Relaxed surfaces of Te3Sb2B3N3 (P321)

Miller indices refer to the conventional cell with roughly a = 4.3 Å, c = 14.7 Å. A slab's termination, or an adsorbate's site, needn't be the most stable one. Unless it was free, the lattice is the bulk crystal's, which may come from another functional.

A (0001) slab (3 B, 3 N, 2 Sb and 3 Te atoms), relaxed in r2SCAN with the first 3 atoms held:
11
Lattice="4.3239 0 0 -2.162 3.7446 0 0 0 25.3845" pbc="T T F"
Te 0 0 10.801
Sb 0 2.496 12.784
Te 2.162 1.248 14.463
Te 0 2.496 7.144
Sb 2.162 1.248 8.824
B 1.441 0 18.227
N 2.883 0 18.229
B -0.721 1.248 18.227
N 0.721 1.248 18.229
N -1.441 2.497 18.229
B 1.441 2.496 18.227

A (0001) slab (6 B, 6 N, 4 Sb and 6 Te atoms), relaxed in r2SCAN:
22
Lattice="4.3239 0 0 0 7.4893 0 0 0 29.1663" pbc="T T F"
Te 4.239 7.402 7.032
Sb 4.237 2.067 8.63
Sb 2.073 6.17 9.187
Te 2.075 1.244 10.475
Te 4.236 5.241 10.922
N 2.95 0 14.58
N 0.788 1.248 14.583
B 3.67 1.248 14.582
B 1.508 2.497 14.584
N 2.95 2.496 14.583
N 0.788 3.745 14.586
B 3.67 3.746 14.582
B 1.509 4.994 14.587
N 2.95 4.993 14.577
N 0.788 6.241 14.59
B 3.671 6.24 14.579
B 1.508 7.488 14.584
Te 2.074 5.993 18.245
Te 4.237 2.501 18.692
Sb 4.235 5.064 19.979
Sb 2.075 1.678 20.537
Te 2.077 3.832 22.134
